Relaxed structures from a DFT study of one Mg atom on free-standing pristine monolayer 1T-PtSe2

They can include metastable forms and reference structures, such as a clean host or a free molecule. Learned potentials proposed many of the starting structures, and made any amorphous part.

A slab (MgPt16Se32), relaxed in r2SCAN+rVV10:
49
Lattice="14.737 0 0 -7.3685 12.7626 0 0 0 17" pbc="T T F"
Se 0.915 2.657 6.428
Se 4.616 2.66 6.365
Se 8.275 2.66 6.365
Se 11.976 2.657 6.428
Se -0.923 5.837 6.421
Se 2.767 5.862 6.366
Se 6.445 5.85 6.351
Se 10.123 5.862 6.365
Se -2.756 9.046 6.398
Se 0.911 9.046 6.399
Se 4.596 9.031 6.366
Se 8.294 9.03 6.365
Se -4.619 12.238 6.421
Se -0.923 12.222 6.398
Se 2.773 12.238 6.422
Se 6.445 12.237 6.428
Pt -0.923 1.596 7.748
Pt 2.785 1.623 7.734
Pt 6.446 1.597 7.706
Pt 10.106 1.623 7.734
Pt 0.954 4.794 7.735
Pt 4.597 4.784 7.69
Pt 8.293 4.784 7.69
Pt 11.937 4.794 7.734
Pt -0.923 7.977 7.733
Pt 2.762 7.977 7.707
Pt 6.445 7.985 7.69
Pt 10.129 7.977 7.705
Pt 4.615 11.135 7.735
Pt 8.276 11.134 7.734
Pt -2.765 11.168 7.733
Pt 0.919 11.168 7.733
Se 6.445 3.734 9.013
Se -2.782 6.924 9.05
Se 4.613 6.909 9.013
Se 8.278 6.909 9.012
Se -4.607 10.085 9.05
Se 0.945 0.518 9.116
Se 4.62 0.543 9.05
Se 8.271 0.543 9.05
Se 11.947 0.518 9.117
Se 2.792 3.741 9.058
Se 10.099 3.741 9.057
Se -0.923 3.753 9.116
Se 0.936 6.924 9.051
Se -0.923 10.105 9.058
Se 2.761 10.085 9.051
Se 6.446 10.069 9.058
Mg -0.922 1.596 10.649

A slab (MgPt16Se32), relaxed in r2SCAN+rVV10:
49
Lattice="14.737 0 0 -7.3685 12.7626 0 0 0 17" pbc="T T F"
Se 4.736 2.736 6.387
Se 8.23 2.737 6.387
Se 6.483 5.763 6.387
Se 0.91 2.659 6.504
Se 12.056 2.659 6.505
Se -0.886 5.875 6.474
Se 2.794 5.875 6.464
Se 10.172 5.875 6.464
Se -2.725 9.061 6.473
Se 0.954 9.062 6.474
Se 4.637 9.114 6.505
Se 8.329 9.115 6.505
Se -4.612 12.224 6.504
Se -0.885 12.249 6.464
Se 2.841 12.225 6.505
Se 6.483 12.253 6.581
Pt 2.831 1.637 7.737
Pt 10.134 1.637 7.737
Pt 6.483 7.961 7.737
Pt 6.483 1.624 7.774
Pt -2.728 4.809 7.8
Pt 0.957 4.81 7.8
Pt 4.646 4.806 7.774
Pt 8.32 4.806 7.774
Pt -4.569 7.999 7.799
Pt -0.886 7.999 7.801
Pt 2.798 7.999 7.8
Pt -2.727 11.19 7.799
Pt 0.956 11.19 7.8
Pt -0.885 1.622 7.899
Pt -6.409 11.188 7.899
Pt 4.638 11.188 7.899
Se 4.645 0.576 9.091
Se 8.321 0.577 9.091
Se 2.819 3.738 9.091
Se 6.483 3.745 9.105
Se 10.146 3.738 9.091
Se -2.733 6.933 9.123
Se 0.962 6.933 9.123
Se 4.658 6.922 9.091
Se 8.308 6.922 9.091
Se -0.885 10.132 9.123
Se -0.885 3.778 9.158
Se -4.541 10.11 9.158
Se 2.77 10.11 9.158
Se 0.998 0.578 9.26
Se 11.968 0.578 9.261
Se 6.483 10.079 9.261
Mg 6.483 12.254 10.613

A slab (MgPt16Se32), relaxed in r2SCAN+rVV10:
49
Lattice="14.737 0 0 -7.3685 12.7626 0 0 0 17" pbc="T T F"
Se 11.704 2.828 6.719
Se 8.241 2.713 6.842
Se 10.072 5.89 6.872
Se -0.926 12.214 6.939
Se 4.494 2.663 6.986
Se -0.91 5.826 6.964
Se 2.727 5.841 7.001
Se 6.384 5.935 6.981
Se -2.757 9.04 6.975
Se 0.929 9.026 6.968
Se 4.605 9.094 7.044
Se 8.249 9.126 7.048
Se 2.794 12.209 6.953
Se -4.597 12.204 7.144
Se 0.897 2.532 7.195
Se 6.529 12.253 7.178
Pt 6.431 1.614 8.209
Pt 10.039 1.65 8.181
Pt 8.242 4.819 8.215
Pt 11.92 4.816 8.223
Pt 13.632 1.689 8.27
Pt 0.902 4.757 8.345
Pt 4.573 4.796 8.308
Pt -0.913 7.956 8.29
Pt 2.748 7.976 8.322
Pt 10.125 7.979 8.277
Pt -2.707 11.141 8.347
Pt 0.928 11.167 8.274
Pt 6.427 7.993 8.353
Pt 4.586 11.187 8.391
Pt 2.83 1.56 8.484
Pt -6.333 11.118 8.54
Se 10.066 3.753 9.506
Se 8.247 0.56 9.555
Se -1.032 3.749 9.594
Se 6.441 3.717 9.572
Se -2.777 6.907 9.597
Se 0.909 6.903 9.634
Se 8.294 6.904 9.609
Se -0.866 10.078 9.627
Se 2.727 10.106 9.649
Se 4.78 0.505 9.688
Se 11.729 0.612 9.681
Se 2.769 3.741 9.698
Se 4.585 6.908 9.659
Se -4.46 9.992 9.74
Se 6.417 10.101 9.844
Mg 6.73 12.745 10.101
Se 1.757 0.148 10.281

A slab (MgPt16Se32), relaxed in r2SCAN+rVV10:
49
Lattice="14.737 0 0 -7.3685 12.7626 0 0 0 17" pbc="T T F"
Se 8.103 8.722 6.944
Se -4.423 12.551 6.944
Pt -6.257 11.057 6.965
Se 6.406 12.254 7.035
Se 11.999 2.621 7.101
Se 8.287 2.66 7.128
Se -0.937 5.871 7.126
Se 10.08 5.865 7.098
Se 0.894 9.043 7.126
Se -2.823 9.075 7.112
Se 2.809 12.228 7.102
Se -0.961 12.268 7.098
Se 0.935 2.691 7.179
Se 4.596 2.705 7.173
Se 6.403 5.834 7.173
Se 2.74 5.863 7.198
Se 4.584 9.012 7.179
Pt 10.145 1.587 8.441
Pt 11.952 4.787 8.416
Pt -0.97 8.005 8.445
Pt 10.075 7.994 8.443
Pt -2.807 11.207 8.443
Pt 0.909 11.186 8.416
Pt -0.893 1.579 8.468
Pt 6.444 1.612 8.466
Pt 2.78 1.69 8.538
Pt 0.883 4.817 8.504
Pt 4.571 4.806 8.535
Pt 8.273 4.78 8.466
Pt 6.374 7.915 8.538
Pt 2.717 7.994 8.505
Pt 4.633 11.151 8.468
Mg 8.266 11.181 9.507
Se -2.818 6.913 9.741
Se -0.948 10.151 9.741
Se 8.297 0.533 9.758
Se 11.992 0.521 9.774
Se 4.611 0.553 9.809
Se -0.979 3.738 9.78
Se 6.445 3.724 9.818
Se 10.134 3.716 9.758
Se 8.274 6.898 9.809
Se 0.854 6.952 9.81
Se 2.72 10.146 9.78
Se 2.72 3.781 9.877
Se 4.533 6.921 9.877
Se -4.312 9.934 10.01
Se 0.934 0.895 10.056
Se 6.139 9.911 10.056

A slab (MgPt16Se32), relaxed in r2SCAN+rVV10:
49
Lattice="14.737 0 0 -7.3685 12.7626 0 0 0 17" pbc="T T F"
Se 1.302 2.646 6.939
Pt -0.906 1.803 6.972
Se 11.618 2.639 6.954
Se 6.451 12.171 7.039
Se -0.915 5.766 7.11
Se 2.785 5.784 7.096
Se 6.456 5.833 7.127
Se 10.127 5.782 7.098
Se -2.745 9.002 7.125
Se 0.917 9.001 7.126
Se 4.633 9.068 7.102
Se 8.276 9.068 7.101
Se 4.65 2.614 7.172
Se 8.263 2.613 7.174
Se -4.564 12.213 7.178
Se -0.914 12.189 7.197
Se 2.735 12.212 7.181
Pt 0.942 4.716 8.44
Pt 11.969 4.714 8.443
Pt -0.914 7.906 8.444
Pt 2.781 7.943 8.415
Pt 10.128 7.943 8.415
Pt 6.455 7.979 8.44
Pt 2.862 1.549 8.536
Pt 6.455 1.542 8.535
Pt 10.049 1.547 8.541
Pt 4.627 4.761 8.465
Pt 8.284 4.761 8.466
Pt -2.749 11.105 8.503
Pt 0.92 11.104 8.505
Pt -6.441 11.187 8.467
Pt 4.611 11.184 8.47
Mg 13.821 1.549 9.513
Se -2.784 6.852 9.74
Se 0.956 6.851 9.739
Se 2.792 3.704 9.807
Se 6.455 3.705 9.818
Se 10.118 3.703 9.811
Se 4.617 6.904 9.757
Se 8.292 6.905 9.757
Se -4.615 10.032 9.778
Se -0.915 10.012 9.809
Se 2.784 10.03 9.782
Se 6.455 10.11 9.775
Se 8.266 0.45 9.879
Se 4.641 0.451 9.876
Se -0.912 4.047 10.007
Se 1.252 0.347 10.056
Se 11.657 0.344 10.062

A slab (MgPt16Se32), relaxed in r2SCAN+rVV10:
49
Lattice="14.737 0 0 -7.3685 12.7626 0 0 0 17" pbc="T T F"
Se -4.3 12.419 6.942
Se 6.112 12.417 6.944
Se 8.273 8.718 6.988
Se -0.907 12.314 7.121
Se 2.72 12.313 7.123
Se 0.906 2.654 7.225
Se 4.576 2.733 7.217
Se 11.975 2.732 7.219
Se 8.275 2.752 7.189
Se -0.932 5.86 7.24
Se 2.743 5.86 7.24
Se -2.758 9.063 7.188
Se 0.906 9.06 7.18
Se 4.569 9.062 7.19
Se 6.405 5.913 7.256
Se 10.145 5.913 7.256
Mg -6.462 11.211 7.495
Pt 2.749 1.581 8.531
Pt 13.801 1.579 8.532
Pt 6.441 1.66 8.495
Pt 10.109 1.659 8.495
Pt -0.924 8.004 8.532
Pt 2.735 8.004 8.532
Pt -2.689 11.217 8.461
Pt 0.906 11.223 8.464
Pt 4.5 11.215 8.463
Pt -2.768 4.822 8.582
Pt 0.906 4.787 8.557
Pt 4.58 4.822 8.582
Pt 8.275 4.859 8.552
Pt 6.419 8.049 8.555
Pt -4.608 8.05 8.553
Se 4.625 0.553 9.819
Se 8.275 0.575 9.802
Se 11.925 0.552 9.821
Se 2.711 10.15 9.826
Se -0.902 10.151 9.825
Se -0.916 3.698 9.897
Se 2.728 3.698 9.896
Se 6.444 3.764 9.872
Se 10.105 3.764 9.872
Se 0.905 6.932 9.87
Se -2.766 6.983 9.899
Se 4.577 6.981 9.9
Se 8.275 6.999 9.885
Se 0.908 0.597 9.964
Se -4.257 10.123 10.049
Pt 8.27 10.964 10.036
Se 6.062 10.119 10.058
